Relaxed structures from a DFT study of an O dangling bond (backed by one Ge) near the interface of GeO2 on Ge(001)

They can include metastable forms and reference structures, such as a clean host or a free molecule. Learned potentials proposed many of the starting structures, and made any amorphous part.

A reaction's end (Ge124H8O63), relaxed in r2SCAN:
195
Lattice="11.3532 0 0 0 11.3532 0 0.4811 -0.3806 28.5721" pbc="T T T"
O 5.009 4.838 0.122
H 4.361 9.277 0.064
O 5.793 0.571 0.585
O 3.168 2.825 0.825
O 8.581 8.228 0.79
H 11.15 5.424 1.02
Ge 7.216 1.366 1.315
Ge 2.036 7.433 1.283
Ge 9.766 9.472 1.311
Ge 1.975 1.648 1.444
Ge 4.284 4.027 1.521
Ge 10.188 4.356 1.534
Ge 3.869 9.165 1.488
Ge 7.457 7.111 1.661
Ge 0.2 8.394 2.655
Ge 3.059 11.175 2.707
Ge 8.608 11.186 2.651
Ge 0.186 2.747 2.76
Ge 5.922 2.785 2.834
Ge 2.946 5.632 2.751
Ge 5.739 8.352 2.862
Ge 8.747 5.593 3.028
Ge 10.075 1.259 4.091
Ge 1.528 9.876 4.15
Ge 4.495 1.252 4.161
Ge 1.556 4.195 4.199
Ge 7.192 9.857 4.175
Ge 7.266 4.166 4.32
Ge 4.4 6.904 4.281
Ge 10.223 7.044 4.268
Ge 3.027 2.722 5.537
Ge 8.714 2.686 5.605
Ge 2.965 8.419 5.584
Ge 8.683 8.455 5.572
Ge 0.118 11.251 5.592
Ge 5.818 5.542 5.716
Ge 0.206 5.581 5.69
Ge 5.859 11.252 5.663
Ge 1.575 1.329 6.971
Ge 10.108 4.134 7.035
Ge 7.277 7.024 7.014
Ge 4.406 9.818 7.021
Ge 10.073 9.843 7.049
Ge 7.291 1.306 7.063
Ge 4.401 4.098 7.072
Ge 1.612 7.002 7.079
Ge 2.982 -0.095 8.4
Ge 0.187 2.729 8.444
Ge 8.674 5.578 8.414
Ge 5.846 8.415 8.446
Ge 8.684 -0.103 8.499
Ge 5.853 2.708 8.469
Ge 3.015 5.561 8.488
Ge 0.15 8.408 8.453
Ge 7.268 4.174 9.844
Ge 1.594 9.832 9.836
Ge 4.397 1.294 9.852
Ge 10.132 1.318 9.887
Ge 1.582 4.137 9.898
Ge 4.455 6.985 9.886
Ge 10.077 6.976 9.865
Ge 7.244 9.828 9.9
Ge 0.203 -0.129 11.28
Ge 5.778 -0.118 11.288
Ge 3.022 2.715 11.308
Ge 8.708 2.787 11.25
Ge 5.855 5.548 11.3
Ge 11.497 5.564 11.285
Ge 3.023 8.435 11.263
Ge 8.667 8.39 11.302
Ge 7.205 1.394 12.578
Ge 1.591 7.006 12.641
Ge 1.63 1.254 12.723
Ge 4.427 4.151 12.741
Ge 10.106 4.158 12.748
Ge 7.241 6.969 12.731
Ge 10.134 9.808 12.684
Ge 4.387 9.831 12.775
Ge 8.63 -0.037 13.886
Ge 11.572 2.682 14.087
Ge 2.969 5.601 14.087
Ge 11.588 8.384 14.13
Ge 5.856 2.722 14.15
Ge 8.684 5.601 14.166
Ge 5.786 8.365 14.153
Ge 2.996 -0.12 14.28
Ge 7.323 9.857 15.314
Ge 10.066 1.241 15.372
Ge 1.633 4.114 15.493
Ge 7.265 4.166 15.572
Ge 4.276 7.015 15.623
Ge 10.188 6.96 15.57
Ge 4.528 1.261 15.659
Ge 1.561 9.771 15.733
Ge 9.172 8.94 16.577
Ge 10.892 10.762 16.729
Ge 8.952 2.877 16.784
Ge 3.339 3.033 16.921
Ge 11.362 5.259 16.896
Ge 5.643 5.456 16.889
Ge 6.036 11.122 16.902
O 10.113 4.081 17.323
Ge 2.957 8.395 17.288
O 4.495 4.249 17.532
H 6.922 0.615 17.815
H 0.596 5.626 18.239
O 6.384 6.436 18.182
O 8.409 8.822 18.188
O 8.466 2.151 18.333
O 10.8 0.156 18.353
O 2.52 2.469 18.39
Ge 4.713 9.717 18.39
O 2.106 7.427 18.589
O 3.963 11.082 19.241
O 10.688 7.49 19.344
O 6.745 3.902 19.562
O 5.516 8.742 19.649
Ge 9.204 8.39 19.68
O 1.113 9.738 19.681
Ge 8.252 3.018 19.826
Ge 6.363 7.215 19.754
Ge 0.969 8 19.806
Ge 11.078 10.787 19.911
Ge 2.612 2.959 20.063
O 9.637 4.01 20.18
O 3.853 4.162 20.296
O 1.127 3.765 20.468
O 7.966 7.454 20.459
O 9.723 9.84 20.526
Ge 5.513 4.403 20.725
Ge 3.976 0.225 20.904
O 5.644 6.131 20.943
O 11.498 0.73 20.964
O 2.864 1.554 21.064
O 8.05 1.905 21.157
O 5.606 0.694 21.329
Ge 10.963 3.896 21.31
O 1.261 7.587 21.481
O 3.505 10.221 21.884
Ge 6.581 1.906 22.11
O 10.893 5.43 22.095
O 5.89 3.518 22.189
O 10.691 2.748 22.59
O 5.702 8.422 22.581
Ge 11.229 1.091 22.651
Ge 0.437 6.733 22.783
O 10.04 -0.01 23.242
Ge 4.425 9.498 23.172
O 3.398 2.823 23.595
O 10.463 7.569 23.616
O 1.275 0.964 23.693
O 6.992 1.515 23.744
O 7.721 6.433 23.711
Ge 6.132 7.191 23.779
O 1.714 6.25 23.884
O 4.691 6.154 23.962
H 4.011 3.41 24.055
O 3.23 8.627 24.1
O 5.025 10.828 24.141
Ge 3.197 6.937 24.545
Ge 6.565 0.088 24.648
Ge 2.103 2.219 24.589
Ge 9.257 6.735 24.611
O 7.928 10.345 24.636
Ge 9.528 -0.282 24.898
O 0.993 3.533 24.881
O 10.056 5.254 25.104
O 6.043 8.247 25.188
H 5.412 4.132 25.568
O 10.494 9.784 25.551
H 9.506 0.97 25.75
H 5.556 3.42 25.73
O 2.816 1.508 26.02
Ge 11.248 4.309 25.977
O 8.754 7.637 26.041
O 6.414 0.675 26.292
O 3.098 6.709 26.279
Ge 7.11 8.019 26.54
O 1.713 10.177 26.483
O 10.385 3.009 26.791
O 0.458 7.723 26.904
Ge 11.533 9.442 26.886
Ge 2.663 0.146 27.084
O 0.872 5.101 27.206
O 6.404 6.608 27.284
Ge 1.745 6.627 27.42
O 6.926 9.461 27.516
O 4.202 10.764 27.477
Ge 5.943 10.935 27.561
O 8.122 4.35 27.657
Ge 9.364 3.225 28.213
Ge 6.956 5.413 28.445
O 10.811 9.916 28.414
O 1.782 0.652 28.509
O 8.61 1.651 28.516

A reaction's end (Ge124H8O63), relaxed in r2SCAN:
195
Lattice="11.3532 0 0 0 11.3532 0 0.4811 -0.3806 28.5721" pbc="T T T"
O 4.991 4.865 0.121
H 4.368 9.268 0.065
O 5.822 0.601 0.58
O 3.176 2.83 0.81
O 8.573 8.227 0.788
Ge 7.246 1.387 1.324
Ge 10.508 4.762 1.268
Ge 2.033 7.428 1.286
Ge 9.755 9.477 1.306
Ge 1.955 1.68 1.435
Ge 4.279 4.036 1.516
Ge 3.853 9.176 1.483
Ge 7.413 7.131 1.624
H 9.15 4.298 2.33
Ge 0.136 2.857 2.631
Ge 0.195 8.397 2.638
Ge 3.035 11.193 2.692
Ge 8.611 11.197 2.656
Ge 5.914 2.792 2.829
Ge 2.939 5.632 2.759
Ge 5.722 8.372 2.865
Ge 8.626 5.676 3.127
Ge 10.091 1.319 4.031
Ge 1.512 9.889 4.142
Ge 4.483 1.253 4.153
Ge 1.537 4.175 4.172
Ge 7.194 9.863 4.173
Ge 4.385 6.918 4.282
Ge 10.251 7.046 4.273
Ge 7.188 4.16 4.383
Ge 3.012 2.724 5.527
Ge 0.102 -0.065 5.562
Ge 8.71 2.691 5.594
Ge 2.948 8.434 5.58
Ge 8.675 8.451 5.57
Ge 0.215 5.562 5.687
Ge 5.852 11.257 5.657
Ge 5.767 5.565 5.756
Ge 1.563 1.336 6.966
Ge 10.093 4.141 7.034
Ge 7.264 7.034 7.024
Ge 4.394 9.828 7.018
Ge 10.066 9.864 7.028
Ge 7.284 1.313 7.056
Ge 4.363 4.097 7.087
Ge 1.601 7.009 7.074
Ge 2.97 -0.087 8.397
Ge 0.174 2.735 8.44
Ge 8.663 5.585 8.416
Ge 5.831 8.427 8.449
Ge 11.49 8.421 8.441
Ge 8.671 -0.099 8.493
Ge 5.842 2.715 8.465
Ge 2.99 5.568 8.498
Ge 4.386 1.301 9.85
Ge 7.256 4.18 9.844
Ge 1.582 9.838 9.832
Ge 10.12 1.322 9.883
Ge 1.56 4.143 9.904
Ge 4.442 6.991 9.887
Ge 10.066 6.989 9.86
Ge 7.231 9.837 9.901
Ge 8.696 2.791 11.248
Ge 0.191 -0.123 11.277
Ge 5.765 -0.11 11.289
Ge 3.009 2.723 11.306
Ge 5.843 5.554 11.3
Ge 11.479 5.574 11.287
Ge 3.01 8.441 11.264
Ge 8.654 8.398 11.301
Ge 7.193 1.4 12.578
Ge 1.578 7.013 12.643
Ge 1.619 1.26 12.721
Ge 4.414 4.157 12.741
Ge 10.091 4.166 12.748
Ge 7.229 6.976 12.73
Ge 10.122 9.815 12.683
Ge 4.374 9.838 12.775
Ge 8.618 -0.031 13.886
Ge 11.561 2.689 14.085
Ge 2.957 5.606 14.089
Ge 11.575 8.392 14.131
Ge 5.844 2.727 14.15
Ge 8.67 5.608 14.168
Ge 5.774 8.371 14.153
Ge 2.984 -0.112 14.28
Ge 7.311 9.864 15.315
Ge 10.056 1.247 15.37
Ge 1.621 4.119 15.496
Ge 7.252 4.171 15.573
Ge 4.265 7.021 15.624
Ge 10.175 6.967 15.57
Ge 4.516 1.267 15.66
Ge 1.549 9.78 15.734
Ge 9.16 8.947 16.579
Ge 10.88 10.77 16.731
Ge 8.942 2.882 16.782
Ge 6.026 -0.225 16.905
Ge 3.328 3.037 16.925
Ge 11.35 5.267 16.897
Ge 5.631 5.46 16.891
O 10.098 4.09 17.321
Ge 2.949 8.405 17.286
O 4.48 4.258 17.536
H 6.912 0.624 17.814
H 0.582 5.635 18.24
O 6.38 6.435 18.183
O 8.396 8.831 18.189
O 8.461 2.151 18.329
O 10.787 0.165 18.354
O 2.514 2.466 18.393
Ge 4.707 9.718 18.393
O 2.092 7.444 18.587
O 10.68 7.508 19.343
O 3.955 11.075 19.253
O 6.745 3.898 19.564
Ge 9.193 8.401 19.682
O 5.506 8.737 19.651
O 1.101 9.759 19.694
Ge 8.253 3.013 19.825
Ge 6.356 7.212 19.756
Ge 0.96 8.019 19.808
Ge 11.061 10.803 19.916
Ge 2.609 2.95 20.069
O 9.639 4.002 20.179
O 3.856 4.144 20.305
O 1.13 3.767 20.473
O 7.959 7.457 20.459
O 9.707 9.852 20.529
Ge 5.515 4.396 20.729
Ge 3.969 0.218 20.915
O 5.639 6.125 20.943
O 11.466 0.753 20.967
O 2.845 1.538 21.066
O 8.051 1.897 21.154
O 5.599 0.697 21.328
Ge 10.963 3.904 21.311
O 1.26 7.602 21.479
O 3.505 10.215 21.9
Ge 6.585 1.9 22.112
O 10.89 5.449 22.075
O 5.9 3.515 22.194
O 10.7 2.773 22.61
O 5.7 8.41 22.588
Ge 11.213 1.107 22.659
Ge 0.438 6.74 22.778
Ge 4.428 9.49 23.185
O 10.019 0.014 23.251
O 3.406 2.796 23.586
O 10.465 7.577 23.611
O 1.255 0.968 23.705
O 7.005 1.501 23.741
O 7.727 6.431 23.727
Ge 6.136 7.186 23.793
O 1.719 6.249 23.867
H 4.012 3.399 24.034
O 4.696 6.148 23.982
O 3.239 8.619 24.124
O 5.037 10.821 24.145
Ge 2.11 2.211 24.592
Ge 9.269 6.74 24.615
Ge 3.194 6.925 24.553
Ge 6.578 0.079 24.651
O 7.942 10.334 24.656
Ge 9.538 -0.281 24.914
O 1.046 3.558 24.91
O 10.088 5.267 25.102
O 6.053 8.255 25.194
O 10.542 9.793 25.53
H 5.409 4.123 25.585
H 5.559 3.413 25.75
H 9.512 0.959 25.783
O 2.826 1.475 26.007
Ge 11.251 4.293 25.983
O 8.773 7.652 26.041
O 6.43 0.677 26.291
O 3.073 6.662 26.282
Ge 7.126 8.028 26.54
O 1.752 10.125 26.525
O 10.37 2.996 26.765
O 11.802 7.699 26.901
Ge 11.546 9.424 26.884
Ge 2.677 0.128 27.091
O 0.838 5.075 27.266
O 6.425 6.604 27.265
Ge 1.731 6.608 27.438
O 6.936 9.461 27.53
O 4.224 10.769 27.493
Ge 5.963 10.945 27.569
O 8.114 4.31 27.669
Ge 9.431 3.261 28.254
Ge 6.96 5.395 28.418
O 10.802 9.903 28.4
O 1.786 0.655 28.499
O 8.688 1.672 28.568

A reaction's end (Ge124H8O63), relaxed in r2SCAN:
195
Lattice="11.3532 0 0 0 11.3532 0 0.4811 -0.3806 28.5721" pbc="T T T"
O 5.005 4.84 0.121
H 4.36 9.277 0.061
O 5.789 0.571 0.583
O 3.165 2.827 0.823
O 8.578 8.229 0.787
H 11.146 5.425 1.017
Ge 7.213 1.367 1.312
Ge 2.033 7.434 1.28
Ge 9.763 9.473 1.309
Ge 1.972 1.65 1.44
Ge 4.281 4.028 1.519
Ge 10.184 4.357 1.531
Ge 3.866 9.166 1.485
Ge 7.453 7.112 1.659
Ge 8.604 11.187 2.648
Ge 2.942 5.633 2.749
Ge 0.197 8.395 2.652
Ge 3.055 11.177 2.703
Ge 0.182 2.748 2.757
Ge 5.919 2.787 2.832
Ge 5.735 8.353 2.86
Ge 8.744 5.594 3.026
Ge 10.072 1.26 4.088
Ge 1.525 9.877 4.147
Ge 4.491 1.254 4.158
Ge 1.552 4.196 4.196
Ge 7.189 9.858 4.172
Ge 7.262 4.167 4.318
Ge 4.397 6.905 4.278
Ge 10.219 7.045 4.265
Ge 3.023 2.723 5.534
Ge 8.71 2.687 5.603
Ge 2.962 8.42 5.581
Ge 8.68 8.456 5.57
Ge 0.114 11.252 5.589
Ge 5.814 5.543 5.713
Ge 0.202 5.582 5.687
Ge 5.855 11.254 5.66
Ge 1.571 1.33 6.968
Ge 10.104 4.136 7.033
Ge 7.273 7.025 7.011
Ge 4.402 9.82 7.018
Ge 10.069 9.844 7.046
Ge 7.288 1.307 7.061
Ge 4.397 4.099 7.069
Ge 1.608 7.003 7.076
Ge 2.979 -0.094 8.397
Ge 0.184 2.73 8.441
Ge 8.671 5.58 8.412
Ge 5.842 8.416 8.443
Ge 8.68 -0.102 8.496
Ge 5.849 2.71 8.466
Ge 3.011 5.562 8.485
Ge 0.146 8.409 8.451
Ge 4.393 1.296 9.85
Ge 7.265 4.176 9.841
Ge 1.59 9.834 9.834
Ge 10.128 1.319 9.884
Ge 1.579 4.138 9.896
Ge 4.452 6.986 9.883
Ge 10.074 6.977 9.863
Ge 7.24 9.829 9.897
Ge 8.704 2.788 11.247
Ge 0.199 -0.127 11.277
Ge 5.774 -0.117 11.286
Ge 3.018 2.717 11.305
Ge 5.851 5.549 11.298
Ge 11.493 5.565 11.283
Ge 3.019 8.436 11.261
Ge 8.663 8.392 11.299
Ge 7.201 1.395 12.575
Ge 1.587 7.008 12.638
Ge 1.626 1.255 12.721
Ge 4.423 4.153 12.738
Ge 10.102 4.16 12.745
Ge 7.237 6.97 12.728
Ge 10.13 9.809 12.682
Ge 4.383 9.833 12.772
Ge 8.626 -0.035 13.883
Ge 5.852 2.723 14.148
Ge 11.568 2.683 14.084
Ge 2.965 5.603 14.085
Ge 11.584 8.385 14.128
Ge 8.68 5.603 14.163
Ge 5.782 8.367 14.15
Ge 2.992 -0.118 14.278
Ge 7.318 9.859 15.311
Ge 10.062 1.243 15.37
Ge 1.629 4.116 15.491
Ge 7.261 4.168 15.569
Ge 4.272 7.017 15.621
Ge 10.183 6.962 15.567
Ge 4.524 1.263 15.656
Ge 1.556 9.773 15.73
Ge 9.167 8.942 16.574
Ge 10.887 10.764 16.726
Ge 8.948 2.878 16.782
Ge 3.335 3.035 16.919
Ge 11.358 5.261 16.894
Ge 5.639 5.458 16.887
Ge 6.033 11.125 16.9
O 10.109 4.082 17.32
Ge 2.953 8.398 17.285
O 4.49 4.252 17.529
H 6.918 0.618 17.811
H 0.592 5.628 18.236
O 6.381 6.438 18.18
O 8.404 8.825 18.185
O 10.795 0.158 18.35
O 8.461 2.153 18.331
O 2.515 2.471 18.387
Ge 4.709 9.72 18.387
O 2.101 7.43 18.586
O 3.96 11.085 19.239
O 10.684 7.494 19.341
O 6.739 3.903 19.56
O 5.511 8.743 19.646
Ge 9.2 8.394 19.678
O 1.109 9.742 19.681
Ge 8.247 3.02 19.824
Ge 6.359 7.217 19.751
Ge 0.964 8.004 19.805
Ge 11.073 10.791 19.908
Ge 2.607 2.961 20.061
O 9.632 4.011 20.178
O 3.848 4.163 20.294
O 1.123 3.767 20.465
O 7.962 7.457 20.456
O 9.717 9.843 20.524
Ge 5.508 4.405 20.722
Ge 3.971 0.227 20.901
O 5.639 6.134 20.94
O 11.491 0.735 20.96
O 2.858 1.555 21.061
O 8.045 1.907 21.155
O 5.6 0.697 21.328
Ge 10.958 3.898 21.308
O 1.257 7.589 21.478
O 3.501 10.223 21.881
Ge 6.576 1.909 22.109
O 10.888 5.433 22.092
O 5.885 3.521 22.187
Ge 11.225 1.094 22.648
O 10.687 2.751 22.589
O 5.698 8.424 22.578
Ge 0.433 6.734 22.78
O 10.037 -0.008 23.239
Ge 4.421 9.5 23.169
O 3.394 2.825 23.59
O 10.459 7.571 23.613
O 1.272 0.967 23.69
O 6.987 1.518 23.743
O 7.717 6.435 23.708
Ge 6.129 7.192 23.776
O 1.711 6.252 23.88
H 4.006 3.415 24.048
O 4.687 6.155 23.959
O 3.226 8.628 24.098
O 5.021 10.829 24.139
Ge 3.193 6.938 24.542
Ge 6.56 0.091 24.646
Ge 2.1 2.221 24.586
Ge 9.253 6.737 24.608
O 7.925 10.348 24.633
Ge 9.524 -0.28 24.895
O 0.99 3.534 24.878
O 10.054 5.255 25.101
O 6.039 8.248 25.185
O 10.489 9.785 25.549
H 5.373 4.136 25.592
H 9.504 0.973 25.746
H 5.522 3.419 25.73
O 2.814 1.509 26.015
Ge 11.245 4.311 25.974
O 8.75 7.638 26.038
O 6.409 0.677 26.29
O 3.094 6.709 26.276
Ge 7.106 8.02 26.537
O 1.709 10.18 26.48
O 10.381 3.011 26.788
O 0.456 7.724 26.899
Ge 11.53 9.443 26.882
Ge 2.659 0.148 27.081
O 0.868 5.102 27.204
O 6.4 6.61 27.281
Ge 1.742 6.629 27.417
O 6.922 9.462 27.513
O 4.198 10.766 27.476
Ge 5.938 10.936 27.559
O 8.118 4.351 27.654
Ge 9.359 3.227 28.21
Ge 6.953 5.414 28.442
O 10.809 9.916 28.411
O 1.778 0.655 28.505
O 8.606 1.652 28.513

A reaction's end (Ge124H8O63), relaxed in HSE06:
195
Lattice="11.3532 0 0 0 11.3532 0 0.4811 -0.3806 28.5721" pbc="T T T"
H 4.337 9.302 0.079
O 5.005 4.863 0.16
O 5.808 0.558 0.577
O 8.583 8.243 0.824
O 3.163 2.833 0.862
H 11.163 5.432 1.035
Ge 7.209 1.357 1.329
Ge 2.032 7.429 1.296
Ge 9.769 9.48 1.334
Ge 1.973 1.655 1.461
Ge 4.279 4.034 1.542
Ge 10.192 4.366 1.545
Ge 3.859 9.169 1.509
Ge 7.457 7.119 1.671
Ge 0.197 8.393 2.668
Ge 3.049 11.179 2.726
Ge 8.604 11.189 2.67
Ge 0.181 2.75 2.771
Ge 5.914 2.781 2.843
Ge 2.94 5.638 2.768
Ge 5.736 8.354 2.873
Ge 8.744 5.597 3.037
Ge 10.071 1.263 4.102
Ge 4.489 1.254 4.173
Ge 1.55 4.197 4.209
Ge 1.521 9.875 4.161
Ge 7.187 9.859 4.186
Ge 7.261 4.165 4.324
Ge 4.396 6.909 4.291
Ge 10.219 7.046 4.278
Ge 3.022 2.725 5.543
Ge 8.71 2.688 5.611
Ge 2.961 8.423 5.59
Ge 8.678 8.457 5.578
Ge 0.111 11.252 5.6
Ge 5.814 5.542 5.719
Ge 0.201 5.583 5.698
Ge 5.854 11.255 5.672
Ge 1.57 1.331 6.973
Ge 10.102 4.137 7.04
Ge 7.273 7.024 7.015
Ge 4.401 9.82 7.026
Ge 7.288 1.309 7.067
Ge 4.396 4.1 7.075
Ge 1.608 7.005 7.083
Ge 10.066 9.845 7.054
Ge 2.977 -0.092 8.401
Ge 0.183 2.73 8.444
Ge 8.67 5.582 8.416
Ge 5.843 8.416 8.445
Ge 8.678 -0.101 8.502
Ge 5.848 2.711 8.47
Ge 3.011 5.562 8.489
Ge 0.144 8.41 8.454
Ge 7.263 4.178 9.842
Ge 1.588 9.835 9.834
Ge 4.392 1.297 9.851
Ge 10.128 1.32 9.886
Ge 1.578 4.138 9.896
Ge 4.451 6.987 9.882
Ge 10.073 6.979 9.865
Ge 7.238 9.829 9.899
Ge 8.704 2.79 11.245
Ge 0.197 -0.127 11.276
Ge 5.773 -0.118 11.284
Ge 3.017 2.718 11.305
Ge 5.848 5.55 11.296
Ge 11.493 5.565 11.28
Ge 3.02 8.437 11.256
Ge 8.662 8.394 11.3
Ge 7.201 1.395 12.568
Ge 1.589 7.008 12.631
Ge 1.626 1.254 12.717
Ge 4.422 4.154 12.735
Ge 10.103 4.16 12.74
Ge 7.234 6.972 12.723
Ge 10.129 9.811 12.682
Ge 4.381 9.833 12.768
Ge 8.625 -0.032 13.881
Ge 5.851 2.72 14.136
Ge 11.569 2.684 14.077
Ge 2.964 5.605 14.08
Ge 5.78 8.367 14.143
Ge 11.587 8.387 14.116
Ge 8.678 5.603 14.151
Ge 2.99 -0.12 14.27
Ge 7.314 9.863 15.304
Ge 10.061 1.25 15.365
Ge 1.626 4.116 15.483
Ge 10.183 6.965 15.545
Ge 4.52 1.263 15.642
Ge 7.259 4.166 15.552
Ge 4.272 7.021 15.613
Ge 1.555 9.771 15.719
Ge 9.173 8.946 16.551
Ge 10.89 10.767 16.713
Ge 8.944 2.886 16.774
Ge 6.025 -0.225 16.893
Ge 3.335 3.031 16.903
Ge 11.35 5.265 16.875
Ge 5.64 5.453 16.868
O 10.093 4.101 17.293
Ge 2.951 8.397 17.274
O 4.496 4.244 17.49
H 6.914 0.626 17.799
H 0.592 5.64 18.212
O 6.391 6.412 18.163
O 8.427 8.809 18.161
O 10.818 0.137 18.343
O 8.457 2.165 18.319
O 2.538 2.462 18.375
Ge 4.705 9.719 18.38
O 2.098 7.425 18.562
O 10.686 7.483 19.333
O 3.972 11.065 19.259
O 6.755 3.904 19.568
O 5.521 8.72 19.601
Ge 6.367 7.202 19.722
Ge 9.206 8.383 19.656
O 1.107 9.712 19.668
Ge 8.254 3.017 19.817
Ge 0.966 7.981 19.788
Ge 11.089 10.77 19.898
Ge 2.623 2.953 20.044
O 9.646 3.987 20.178
O 3.864 4.149 20.268
O 1.13 3.737 20.444
O 7.965 7.451 20.423
O 9.726 9.83 20.492
Ge 5.513 4.403 20.711
Ge 3.988 0.223 20.911
O 5.643 6.128 20.909
O 11.535 0.682 20.968
O 2.895 1.563 21.052
O 8.041 1.908 21.144
O 5.609 0.698 21.339
Ge 10.976 3.875 21.296
O 1.243 7.562 21.458
O 3.524 10.233 21.905
Ge 6.584 1.913 22.105
O 10.925 5.393 22.102
O 5.889 3.517 22.168
Ge 11.268 1.07 22.644
O 10.708 2.712 22.556
O 5.695 8.412 22.588
Ge 0.439 6.718 22.772
Ge 4.438 9.498 23.186
O 10.106 -0.04 23.256
O 3.401 2.873 23.642
O 10.459 7.533 23.606
O 1.312 0.988 23.683
O 6.985 1.53 23.739
O 7.715 6.425 23.706
Ge 6.13 7.181 23.775
O 1.725 6.268 23.866
O 4.689 6.157 23.971
H 4.029 3.419 24.124
O 3.252 8.625 24.116
O 5.059 10.817 24.145
Ge 3.198 6.937 24.547
Ge 6.582 0.106 24.648
Ge 2.107 2.236 24.606
Ge 9.248 6.718 24.602
O 7.948 10.378 24.625
Ge 9.553 -0.281 24.898
O 0.968 3.517 24.904
O 10.044 5.249 25.121
O 6.054 8.23 25.18
H 5.39 4.127 25.617
O 10.475 9.785 25.605
H 9.542 0.988 25.726
H 5.542 3.411 25.761
O 2.805 1.522 26.036
Ge 11.233 4.306 25.991
O 8.74 7.623 26.021
O 6.424 0.67 26.294
O 3.08 6.699 26.275
Ge 7.108 8.011 26.534
O 1.697 10.215 26.491
O 10.371 3.02 26.814
Ge 11.54 9.457 26.916
O 0.485 7.749 26.952
Ge 2.667 0.161 27.095
O 0.854 5.115 27.205
O 6.416 6.607 27.292
Ge 1.747 6.622 27.43
O 6.905 9.452 27.496
O 4.207 10.78 27.469
Ge 5.944 10.933 27.558
O 8.106 4.334 27.701
Ge 9.359 3.224 28.236
O 10.836 9.919 28.449
O 1.801 0.658 28.524
Ge 6.951 5.419 28.458
O 8.627 1.654 28.563
